Relaxed structures from a DFT study of a Si vacancy near the interface of SiO2 on the polar faces of 4H-SiC

They can include metastable forms and reference structures, such as a clean host or a free molecule. Learned potentials proposed many of the starting structures, and made any amorphous part.

A periodic cell (C182H16O126Si239, charge -2, net moment 2 μB), relaxed in HSE06:
563
Lattice="10.6704 11.089 0 -11.524 11.089 0 -0.8096 0.6209 25.9901" pbc="T T T"
C 4.057 4.632 0.509
C 3.631 15.722 0.512
C 3.165 7.624 0.633
C 2.739 18.713 0.638
C 0.967 5.299 0.732
C -4.944 6.862 0.713
C 6.154 6.862 0.708
C -2.827 9.031 0.711
C 8.272 9.031 0.708
C -3.561 12.135 0.741
C 7.536 12.136 0.741
C -6.59 12.721 0.657
C 4.508 12.722 0.655
C 0.542 16.388 0.733
C 1.885 2.38 0.771
C -1.084 3.052 0.801
C -1.915 6.067 0.815
C 0.18 8.288 0.812
C -5.793 9.816 0.791
C 5.304 9.817 0.785
C -8.781 10.56 0.772
C 2.316 10.56 0.768
C -0.674 11.202 0.777
C 10.423 11.202 0.778
C 1.46 13.47 0.77
C -1.51 14.14 0.8
C -4.492 14.978 0.785
C 6.604 14.979 0.789
C -2.34 17.156 0.812
C -0.245 19.378 0.813
Si 2.749 5.851 1.181
Si -7.899 13.985 1.244
Si 3.2 13.985 1.245
Si 2.323 16.94 1.184
Si -6.223 8.086 1.345
Si 4.874 8.086 1.339
Si -4.065 10.326 1.285
Si 7.032 10.326 1.282
Si -5.789 16.217 1.301
Si 5.308 16.217 1.306
Si 0.605 3.579 1.399
Si -2.362 4.319 1.404
Si -0.228 6.584 1.447
Si -3.245 7.321 1.36
Si 1.892 8.818 1.353
Si -1.118 9.499 1.388
Si -7.064 11.042 1.374
Si 4.034 11.043 1.371
Si -10.067 11.751 1.395
Si 1.032 11.751 1.392
Si -4.928 13.264 1.362
Si 6.169 13.264 1.363
Si 0.18 14.667 1.4
Si -2.788 15.408 1.401
Si -0.654 17.672 1.446
Si -3.672 18.41 1.356
Si 1.466 19.907 1.357
Si -1.544 20.588 1.387
Si -1.892 12.454 1.511
Si 9.204 12.454 1.511
C 2.749 5.841 3.124
C 2.323 16.931 3.13
C -3.223 7.318 3.239
C -6.221 8.071 3.223
C 4.876 8.072 3.214
C 1.903 8.805 3.233
C -4.064 10.312 3.198
C 7.034 10.313 3.192
C -7.063 11.035 3.248
C 4.034 11.036 3.243
C -4.93 13.239 3.241
C 6.167 13.24 3.243
C -7.904 13.985 3.164
C 3.194 13.987 3.166
C -5.797 16.199 3.195
C 5.3 16.199 3.201
C -3.648 18.407 3.232
C 1.478 19.893 3.239
C 0.618 3.607 3.269
C -2.363 4.356 3.271
C -0.223 6.571 3.294
C -1.1 9.52 3.263
C -10.057 11.756 3.268
C 1.04 11.757 3.265
C -1.923 12.476 3.34
C 9.174 12.477 3.339
C 0.192 14.697 3.271
C -2.789 15.445 3.267
C -0.648 17.659 3.294
C -1.525 20.609 3.262
Si 2.341 4.124 3.826
Si 4.447 6.341 3.825
Si -4.506 8.571 3.843
Si 6.59 8.571 3.837
Si -6.216 14.475 3.847
Si 1.914 15.213 3.83
Si 4.02 17.429 3.831
Si 0.209 1.895 3.931
Si -0.653 4.843 3.901
Si -3.661 5.594 3.862
Si 1.497 7.071 3.857
Si -1.516 7.803 3.896
Si -7.492 9.306 3.873
Si 3.606 9.306 3.868
Si 0.617 10.026 3.885
Si -2.372 10.75 3.908
Si 8.725 10.75 3.905
Si -5.354 11.518 3.87
Si 5.743 11.517 3.869
Si -8.34 12.267 3.865
Si 2.757 12.267 3.862
Si -0.217 12.983 3.93
Si -3.227 13.722 3.899
Si 7.87 13.721 3.9
Si 4.882 14.474 3.852
Si -1.081 15.932 3.901
Si -4.088 16.683 3.858
Si 1.069 18.16 3.859
Si -1.943 18.893 3.893
Si 0.19 21.114 3.889
C 2.343 4.121 5.727
C -3.656 5.595 5.748
C 4.453 6.342 5.716
C 1.494 7.073 5.742
C -4.507 8.565 5.737
C 6.59 8.565 5.725
C -6.213 14.466 5.737
C 4.886 14.468 5.746
C 1.917 15.214 5.735
C -4.083 16.685 5.741
C 4.027 17.431 5.729
C 1.067 18.161 5.748
C 0.2 1.896 5.798
C -0.654 4.849 5.773
C -1.512 7.807 5.772
C -7.49 9.303 5.761
C 3.607 9.304 5.75
C 0.618 10.031 5.769
C -2.374 10.754 5.782
C 8.725 10.754 5.776
C -5.355 11.505 5.755
C 5.742 11.504 5.752
C -8.34 12.26 5.76
C 2.755 12.263 5.755
C -0.227 12.986 5.797
C -3.229 13.722 5.773
C 7.869 13.719 5.774
C -1.083 15.938 5.773
C -1.937 18.896 5.765
C 0.194 21.117 5.776
Si 0.643 3.628 6.386
Si -2.368 4.359 6.379
Si 2.766 5.84 6.382
Si -0.211 6.579 6.378
Si -3.231 7.327 6.367
Si -6.212 8.065 6.375
Si 4.885 8.066 6.371
Si 1.908 8.801 6.389
Si -1.085 9.532 6.405
Si -4.082 10.277 6.401
Si 7.016 10.273 6.399
Si -7.06 11.026 6.395
Si 4.034 11.023 6.393
Si -10.042 11.757 6.409
Si 1.055 11.756 6.409
Si -1.946 12.485 6.392
Si 9.151 12.481 6.393
Si -4.94 13.228 6.383
Si 6.158 13.22 6.387
Si -7.911 13.982 6.391
Si 3.186 13.978 6.394
Si 0.212 14.718 6.387
Si -2.801 15.453 6.381
Si -5.799 16.198 6.358
Si 5.303 16.197 6.365
Si 2.336 16.931 6.387
Si -0.645 17.668 6.377
Si -3.659 18.42 6.362
Si 1.48 19.886 6.394
Si -1.515 20.619 6.405
C -2.364 4.357 8.249
C -0.206 6.584 8.246
C -3.233 7.333 8.236
C -5.803 16.196 8.222
C 5.301 16.199 8.242
C -0.639 17.672 8.246
C -3.658 18.428 8.219
C 0.647 3.629 8.256
C 2.764 5.834 8.258
C -6.208 8.063 8.264
C 4.888 8.063 8.252
C -9.188 8.797 8.278
C 1.907 8.805 8.258
C -1.084 9.536 8.282
C -4.082 10.28 8.286
C 7.019 10.276 8.271
C -7.061 11.02 8.285
C 4.029 11.02 8.27
C -10.043 11.759 8.291
C 1.052 11.761 8.291
C -1.948 12.483 8.257
C 9.149 12.478 8.258
C -4.943 13.216 8.258
C 6.154 13.21 8.262
C -7.909 13.973 8.282
C 3.187 13.973 8.285
C 0.217 14.719 8.258
C -2.796 15.451 8.252
C 2.334 16.93 8.278
C -1.512 20.624 8.282
Si -1.926 6.116 8.826
Si 6.567 14.94 8.838
Si -4.541 14.955 8.844
Si -2.37 17.214 8.834
Si -1.053 3.103 8.851
Si 1.067 5.35 8.918
Si -4.929 6.829 8.889
Si -7.907 7.565 8.916
Si 3.19 7.566 8.918
Si 0.213 8.304 8.91
Si -2.797 9.047 8.905
Si -5.787 9.784 8.923
Si 5.308 9.779 8.93
Si -8.764 10.523 8.917
Si 2.337 10.518 8.918
Si -11.761 11.265 8.91
Si -0.662 11.268 8.911
Si -3.65 12.009 8.918
Si 7.445 11.993 8.928
Si -6.641 12.743 8.942
Si -9.611 13.492 8.926
Si 1.483 13.489 8.928
Si -1.488 14.2 8.853
Si -7.486 15.704 8.917
Si 3.608 15.694 8.919
Si 0.625 16.437 8.913
Si -5.359 17.919 8.888
Si -0.23 19.39 8.903
Si -3.235 20.132 8.908
Si 4.454 12.727 8.95
C -1.04 3.092 10.706
C -1.93 6.121 10.669
C 3.042 7.524 10.73
C -1.474 14.187 10.708
C -4.545 14.924 10.689
C 6.559 14.934 10.682
C -2.351 17.219 10.677
C -5.238 17.802 10.701
C 1.054 5.331 10.819
C -4.928 6.829 10.781
C -7.901 7.568 10.817
C 0.188 8.306 10.794
C -2.805 9.046 10.794
C -5.788 9.783 10.823
C 5.346 9.94 10.751
C -8.767 10.524 10.801
C 2.323 10.528 10.801
C -11.76 11.275 10.796
C -0.67 11.278 10.797
C -3.644 12.007 10.822
C 7.463 12.008 10.832
C -9.613 13.496 10.826
C 1.479 13.502 10.828
C -7.484 15.692 10.818
C 3.614 15.701 10.82
C 0.631 16.432 10.816
C -0.227 19.385 10.787
C -3.222 20.136 10.798
C -6.644 12.735 10.864
C 4.444 12.744 10.872
Si -2.36 4.353 11.086
Si -2.801 15.455 11.091
Si -5.322 5.089 11.384
Si -0.242 6.565 11.392
Si -3.209 7.298 11.383
Si -9.2 8.8 11.414
Si 1.929 8.794 11.427
Si -1.083 9.544 11.392
Si -4.076 10.279 11.437
Si -10.051 11.767 11.405
Si 1.049 11.761 11.407
Si 6.177 13.241 11.446
Si -4.917 13.252 11.447
Si -5.763 16.202 11.402
Si 2.34 16.932 11.449
Si -0.683 17.651 11.395
Si -3.667 18.403 11.409
Si -1.514 20.632 11.392
Si -1.508 1.426 11.452
Si 0.607 3.624 11.455
Si 2.792 5.866 11.454
Si -6.193 8.059 11.46
Si 7.005 10.252 11.461
Si -7.074 11 11.478
Si 4.023 10.967 11.494
Si -1.936 12.518 11.451
Si -7.921 13.997 11.496
Si 3.174 13.989 11.498
Si 0.175 14.711 11.455
C -2.353 4.34 12.808
C -2.786 15.432 12.813
C -5.277 5.081 13.263
C -0.28 6.533 13.292
C -3.194 7.269 13.277
C -9.216 8.796 13.287
C 1.89 8.798 13.303
C -1.082 9.56 13.258
C -4.078 10.28 13.325
C -10.044 11.768 13.262
C 1.049 11.768 13.263
C -5.707 16.181 13.287
C -0.706 17.621 13.291
C -3.624 18.367 13.309
C -1.503 20.65 13.256
C -1.507 1.457 13.424
C 0.571 3.629 13.408
C 2.795 5.866 13.351
C -6.176 8.054 13.401
C 7.027 10.279 13.353
C -7.076 10.981 13.402
C 4.018 10.982 13.412
C -1.941 12.543 13.425
C -4.901 13.265 13.374
C 6.197 13.268 13.375
C 0.137 14.716 13.405
C 2.36 16.948 13.351
C -7.938 14.012 13.454
C 3.154 14.014 13.459
C 4.93 8.079 13.729
Si -0.896 4.796 13.833
Si -3.454 5.435 13.783
Si -1.493 7.814 13.834
Si -1.333 15.885 13.838
Si -3.892 16.538 13.788
Si -1.929 18.905 13.843
Si -2.739 2.879 13.86
Si -6.541 6.296 13.912
Si 1.44 7.074 13.886
Si -10.48 10.046 13.874
Si 0.628 10.037 13.876
Si -2.364 10.776 13.919
Si 8.73 10.778 13.927
Si -3.169 13.976 13.866
Si 4.924 14.499 13.948
Si 0.995 18.16 13.885
Si 0.228 1.879 13.986
Si 2.26 4.217 14.031
Si 4.569 6.36 13.958
Si -4.43 8.526 13.951
Si 6.619 8.521 14.029
Si -7.541 9.216 14.024
Si -5.353 11.524 13.962
Si 5.74 11.509 13.957
Si -8.36 12.245 13.955
Si 2.741 12.228 13.956
Si -0.2 12.961 13.99
Si -6.171 14.51 13.954
Si 1.821 15.283 14.031
Si 3.589 9.19 14.092
C -2.374 4.407 15.121
C -2.799 15.493 15.127
H 1.264 7.117 15.336
H 0.851 18.23 15.333
O -6.309 6.16 15.545
O -1.56 7.944 15.468
O -10.409 10.211 15.521
O 0.621 10.227 15.521
O -1.897 19.055 15.475
O 4.707 6.012 15.588
O -4.106 8.561 15.585
O 7.096 8.585 15.649
O -7.769 8.937 15.646
O -2.371 10.516 15.552
O 8.812 10.541 15.563
O -5.462 11.531 15.584
O 5.639 11.572 15.579
O -8.566 12.12 15.588
O 2.513 12.129 15.588
O -6.005 14.623 15.598
O 5.084 14.718 15.583
O 0.429 1.654 15.65
O 2.002 4.472 15.657
O 3.152 9.047 15.728
O -0.005 12.754 15.656
O 1.567 15.576 15.651
Si -2.608 9.005 16.11
Si -2.945 20.116 16.132
H -2.392 4.448 16.207
Si -9.991 11.633 16.206
Si 1.096 11.626 16.207
H -2.81 15.529 16.212
Si -6.365 15.893 16.531
Si 4.754 15.999 16.507
H -0.708 1.752 17.066
Si 2.415 5.113 17.093
O 2.462 6.725 17.122
Si -8.026 8.244 17.1
Si 3.028 8.255 17.129
Si -5.319 11.855 17.143
Si 5.787 11.87 17.134
H -1.131 12.844 17.067
Si 1.972 16.223 17.083
O 2.013 17.837 17.091
O -4.079 12.866 17.336
O 7.017 12.898 17.331
O -7.663 15.56 17.447
O 3.451 15.66 17.401
O -4.834 5.271 17.648
O -2.348 8.953 17.681
O 4.458 12.589 17.741
O -5.27 16.273 17.66
O -2.669 20.057 17.707
O -6.572 8.189 17.791
O 4.507 8.228 17.783
O -9.875 11.486 17.811
O 1.237 11.465 17.809
O -6.642 12.583 17.75
O -1.079 1.571 17.94
O -5.064 10.425 17.879
O 6.061 10.449 17.867
O -1.505 12.644 17.936
O -9.022 9.09 18.059
O 2.022 9.026 18.155
O 1.497 4.572 18.322
O 1.08 15.681 18.322
Si -2.914 13.247 18.383
Si 8.182 13.265 18.38
O -2.381 3.797 18.521
O -2.807 14.866 18.527
Si -5.535 9.074 18.637
Si 5.573 9.092 18.604
O -2.151 6.498 18.726
O -2.583 17.575 18.707
Si -2.712 8.006 18.929
Si -9.627 10.313 18.926
Si 1.468 10.312 18.95
Si -3.12 19.095 18.913
O -4.322 8.086 19.035
O -4.73 19.191 18.979
Si 4.116 13.319 19.144
Si -5.236 5.051 19.24
Si -6.992 13.307 19.16
O -8.559 13.666 19.316
O 2.551 13.695 19.287
Si -5.666 16.109 19.253
O 5.026 14.597 19.442
Si -2.414 5.089 19.493
O -6.078 14.57 19.5
Si -2.844 16.172 19.483
Si 1.87 3.706 19.647
Si 1.45 14.807 19.645
H -6.276 5.964 19.704
O 0.056 10.079 19.694
H -6.7 17.038 19.702
O -0.363 21.103 19.656
O -3.337 12.542 19.779
O 7.757 12.567 19.779
O -6.248 9.532 20
O 4.885 9.565 19.982
O -3.894 5.245 20.128
O -4.318 16.322 20.13
O 0.508 3.018 20.194
O -8.596 10.643 20.157
O 2.518 10.665 20.16
O 0.089 14.114 20.186
O -2.061 8.624 20.257
O -6.57 12.228 20.278
O 4.535 12.259 20.279
O -2.49 19.679 20.273
O -1.335 4.863 20.668
Si -7.049 10.748 20.668
Si 4.069 10.767 20.655
O -1.753 15.959 20.653
Si -1.018 9.709 20.832
Si -1.441 20.775 20.811
O 2.422 4.656 20.873
O 2.002 15.752 20.873
Si -0.527 3.607 21.299
O 9.248 10.981 21.307
Si -2.857 12.264 21.287
Si 8.249 12.259 21.276
Si -0.953 14.704 21.288
O -1.865 10.984 21.353
O -1.56 2.464 21.749
O -1.991 13.565 21.737
O 1.05 6.698 21.767
O 0.631 17.792 21.766
O -0.254 9.011 22.079
O -0.671 20.104 22.072
Si 1.651 5.246 22.174
O -6.584 10.675 22.221
O 4.524 10.685 22.211
O -4.189 12.044 22.204
O 6.925 12.029 22.202
Si 1.227 16.338 22.174
O 0.407 4.223 22.493
O -0.019 15.315 22.485
Si 0.191 7.634 22.767
Si -0.232 18.727 22.765
Si -5.48 11.53 23.061
Si 5.625 11.531 23.058
O -1.127 6.789 23.225
O -1.547 17.879 23.224
O 2.534 5.494 23.508
O 2.107 16.583 23.511
O -6.309 12.654 23.842
O 4.798 12.66 23.837
O 1.144 7.92 24.049
O 0.719 19.013 24.05
O -2.267 4.46 24.126
O -2.689 15.549 24.126
O -7.406 14.788 24.24
O 3.691 14.789 24.24
O -1.338 2.034 24.342
O -6.026 5.997 24.324
O -7.167 8.186 24.288
O 3.93 8.185 24.283
O -4.427 8.251 24.303
O 2.376 10.116 24.347
O -4.93 10.655 24.291
O 6.167 10.656 24.291
O -1.768 13.12 24.337
O -6.452 17.085 24.32
O -4.853 19.34 24.3
O -8.719 10.119 24.353
O -2.388 10.378 24.36
O -11.099 11.25 24.353
O -0.002 11.253 24.35
O -8.901 12.673 24.385
O 2.203 12.67 24.38
O -2.814 21.47 24.357
Si -1.508 5.874 24.493
Si -1.93 16.964 24.492
Si -7.847 16.263 24.615
Si 3.25 16.263 24.618
Si -5.784 7.517 24.84
Si 5.313 7.516 24.835
Si -8.661 8.565 24.782
Si 2.436 8.563 24.778
Si -3.787 9.678 24.85
Si 7.311 9.678 24.847
Si -7.447 13.293 24.765
Si 3.656 13.292 24.762
Si -9.601 11.324 24.924
Si 1.498 11.324 24.919
Si -1.466 11.63 24.908
Si 9.631 11.63 24.91
Si -2.3 3.122 25.071
Si -2.725 14.211 25.07
O -0.101 5.667 25.311
O -0.523 16.756 25.311
O -2.548 6.759 25.372
O -4.076 13.233 25.356
O 7.02 13.235 25.355
O -2.969 17.851 25.37
H 0.991 3.009 25.667
H -0.652 8.862 25.708
H -6.632 10.448 25.689
H 4.465 10.451 25.683
H 0.567 14.103 25.667
H -5.27 15.584 25.682
H 5.826 15.588 25.685
H -1.072 19.953 25.71
